Relaxed structures: I4/m Ti5Se4(100) on Pnnm PtGe2(110)

3 cells of Ti5Se4(100) on 4 of PtGe2(110), with [001] along [1-12]; the film is strained by +0.5% and −1.8% in the plane and +0.5% along its normal. The learned potential PET-MAD placed the film on the substrate, for up to three pairs of terminations. DFT then relaxed up to 6 Å on each side of the interface, with the rest of the substrate held and the rest of the film rigid, and the same atoms of each slab alone.

The interface (48 Ge, 24 Pt, 36 Se and 45 Ti atoms), relaxed in r2SCAN+rVV10:
153
Lattice="5.8771 8.4735 0 -5.8771 8.4735 0 0 0 40.32" pbc="T T F"
Ge -2.937 5.331 6.535
Ge 0.002 5.331 6.535
Ge 2.941 5.331 6.535
Ge 0.002 13.804 6.535
Ge -4.407 9.665 7.276
Ge -1.468 9.665 7.276
Ge 1.47 9.665 7.276
Ge 4.409 9.665 7.276
Pt -1.468 3.556 7.956
Pt 1.471 3.556 7.956
Pt -2.939 7.73 7.956
Pt -0.001 7.73 7.956
Pt 2.937 7.73 7.956
Pt -1.468 12.029 7.956
Pt 1.471 12.029 7.956
Pt -0.001 16.203 7.956
Ge -1.47 5.91 8.907
Ge 1.468 5.91 8.907
Ge -1.47 14.384 8.907
Ge 1.468 14.384 8.907
Ge 0 2.859 9.878
Ge -2.938 11.332 9.878
Ge 0 11.332 9.878
Ge 2.939 11.332 9.878
Ge 0.001 0.401 10.202
Ge -2.937 8.874 10.202
Ge 0.001 8.874 10.202
Ge 2.94 8.874 10.202
Ge -1.469 5.796 11.374
Ge 1.47 5.796 11.374
Ge -1.469 14.27 11.374
Ge 1.47 14.27 11.374
Pt 0 3.914 12.16
Pt -4.408 8.151 12.16
Pt -1.469 8.151 12.16
Pt 1.469 8.151 12.16
Pt 4.408 8.151 12.16
Pt -2.939 12.387 12.16
Pt 0 12.387 12.16
Pt 2.939 12.387 12.16
Ge -4.404 10.506 12.972
Ge -1.474 10.5 13.013
Ge 1.461 10.522 13.034
Ge 4.401 10.501 12.955
Ge 0.067 7.392 14.05
Ge -2.977 7.489 14.107
Ge 2.948 7.517 14.138
Ge -0.013 15.889 14.106
Ge 0.188 4.926 14.419
Ge -3.042 4.983 14.438
Ge 2.887 4.969 14.474
Ge 0.003 13.402 14.487
Ge -4.578 10.326 15.413
Ge 4.46 10.492 15.405
Ge -1.292 10.212 15.471
Ge 1.438 10.515 15.518
Pt -1.407 4.348 16.147
Pt 0.352 8.337 16.282
Pt -1.542 12.625 16.306
Pt 5.737 8.457 16.359
Pt -3.071 8.635 16.392
Pt 3.013 8.797 16.356
Pt 1.481 4.069 16.549
Pt 1.462 12.826 16.495
Ge -1.482 6.766 16.579
Ge 3.994 6.645 17.016
Ge -4.473 6.837 17.388
Ge 1.451 6.426 17.66
Ge -2.805 10.849 17.684
Ge -0.162 3.33 18.185
Ge -0.541 13.69 18.351
Ge 4.533 9.506 18.482
Se 2.017 11.678 18.81
Se 0.017 8.986 18.855
Se -1.786 6.01 19.056
Ti -2.498 8.564 19.328
Ti -0.485 11.398 19.515
Ti 1.625 14.1 19.633
Ti 2.326 9.476 20.048
Ti -1.738 3.671 20.146
Ti 0.311 6.789 20.194
Se -4.4 7.881 20.917
Se -2.491 10.687 20.968
Se -0.533 13.518 21.12
Ti 1.628 11.947 21.448
Ti -2.236 6.406 21.527
Ti -0.297 9.207 21.464
Se -0.084 4.812 21.924
Se 1.913 7.665 21.938
Se 3.822 10.434 21.997
Ti -2.802 8.84 22.733
Ti 1.151 14.515 22.749
Ti -0.854 11.607 22.762
Ti -2.18 4.193 23.304
Ti -0.198 7.014 23.312
Ti 1.727 9.829 23.329
Se 1.148 1.783 23.693
Se 3.107 4.605 23.696
Se 5.079 7.439 23.692
Se -2.66 6.652 24.135
Se -0.717 9.447 24.125
Se 1.242 12.302 24.099
Ti 0.647 4.256 24.394
Ti 2.618 7.077 24.398
Ti 4.575 9.897 24.417
Ti -4.618 8.076 25.065
Ti -2.659 10.901 25.065
Ti -0.7 13.725 25.065
Se -1.448 3.625 25.748
Se 0.511 6.449 25.748
Se 2.47 9.274 25.748
Ti 0.706 2.102 26.307
Ti 2.665 4.927 26.307
Ti 4.624 7.751 26.307
Se -3.019 9.055 26.866
Se -1.06 11.879 26.866
Se 0.899 14.704 26.866
Ti 0.154 4.604 27.548
Ti 2.113 7.429 27.548
Ti 4.072 10.253 27.548
Ti -5.141 8.444 28.192
Ti -3.182 11.269 28.192
Ti -1.223 14.093 28.192
Se -1.78 6.019 28.498
Se 0.179 8.844 28.498
Se 2.138 11.668 28.498
Se 0.247 2.43 28.931
Se 2.206 5.255 28.931
Se 4.165 8.079 28.931
Ti -2.29 8.488 29.267
Ti -0.331 11.313 29.267
Ti 1.628 14.137 29.267
Ti -1.66 3.834 29.898
Ti 0.299 6.659 29.898
Ti 2.258 9.483 29.898
Se -4.441 7.89 30.609
Se -2.482 10.715 30.609
Se -0.523 13.539 30.609
Ti -2.241 6.346 31.105
Ti -0.282 9.17 31.105
Ti 1.677 11.995 31.105
Se -0.077 4.832 31.727
Se 1.882 7.656 31.727
Se 3.841 10.481 31.727
Ti -2.664 8.743 32.248
Ti -0.705 11.567 32.248
Ti 1.254 14.392 32.248
Ti -2.315 4.304 32.852
Ti -0.356 7.128 32.852
Ti 1.603 9.953 32.852
Se -2.696 6.666 33.783
Se -0.737 9.491 33.783
Se 1.222 12.315 33.783

The strained slab of I4/m Ti5Se4(100) alone (36 Se and 45 Ti atoms), relaxed in r2SCAN+rVV10:
81
Lattice="5.8771 8.4735 0 -5.8771 8.4735 0 0 0 28" pbc="T T F"
Se -1.704 6.172 6.52
Se 0.255 8.997 6.52
Se 2.214 11.821 6.519
Ti -2.103 8.546 7.408
Ti -0.144 11.371 7.408
Ti 1.815 14.195 7.409
Ti -1.732 4.092 8.054
Ti 0.228 6.917 8.054
Ti 2.187 9.742 8.054
Se -4.327 8.007 8.56
Se -2.369 10.831 8.56
Se -0.41 13.656 8.56
Ti -2.164 6.493 9.171
Ti -0.205 9.317 9.171
Ti 1.754 12.142 9.17
Se 0.039 4.948 9.691
Se 1.998 7.773 9.692
Se 3.958 10.597 9.692
Ti -2.777 9.027 10.391
Ti -0.818 11.851 10.391
Ti 1.141 14.676 10.391
Ti -2.12 4.356 11.01
Ti -0.161 7.18 11.01
Ti 1.798 10.005 11.01
Se 1.208 1.954 11.384
Se 3.167 4.779 11.384
Se 5.126 7.603 11.384
Se -2.641 6.831 11.771
Se -0.682 9.655 11.771
Se 1.277 12.48 11.771
Ti 0.717 4.412 12.118
Ti 2.676 7.237 12.118
Ti 4.635 10.061 12.118
Ti -4.564 8.245 12.759
Ti -2.605 11.069 12.759
Ti -0.646 13.894 12.759
Se -1.394 3.793 13.442
Se 0.565 6.618 13.442
Se 2.524 9.442 13.442
Ti 0.76 2.271 14.001
Ti 2.719 5.096 14.001
Ti 4.678 7.92 14.001
Se -2.965 9.223 14.56
Se -1.006 12.048 14.56
Se 0.953 14.872 14.56
Ti 0.208 4.773 15.242
Ti 2.167 7.597 15.242
Ti 4.126 10.422 15.242
Ti -5.087 8.613 15.886
Ti -3.128 11.437 15.886
Ti -1.168 14.262 15.886
Se -1.725 6.188 16.192
Se 0.234 9.013 16.192
Se 2.193 11.837 16.192
Se 0.301 2.599 16.625
Se 2.26 5.424 16.625
Se 4.219 8.248 16.625
Ti -2.236 8.657 16.961
Ti -0.277 11.481 16.961
Ti 1.682 14.306 16.961
Ti -1.605 4.003 17.592
Ti 0.354 6.827 17.592
Ti 2.312 9.652 17.592
Se -4.387 8.059 18.303
Se -2.428 10.883 18.303
Se -0.469 13.708 18.303
Ti -2.187 6.514 18.799
Ti -0.228 9.339 18.799
Ti 1.731 12.164 18.799
Se -0.023 5.001 19.421
Se 1.936 7.825 19.421
Se 3.895 10.65 19.421
Ti -2.61 8.912 19.942
Ti -0.651 11.736 19.942
Ti 1.308 14.561 19.942
Ti -2.261 4.472 20.546
Ti -0.301 7.297 20.546
Ti 1.657 10.121 20.546
Se -2.641 6.835 21.477
Se -0.682 9.659 21.477
Se 1.277 12.484 21.477
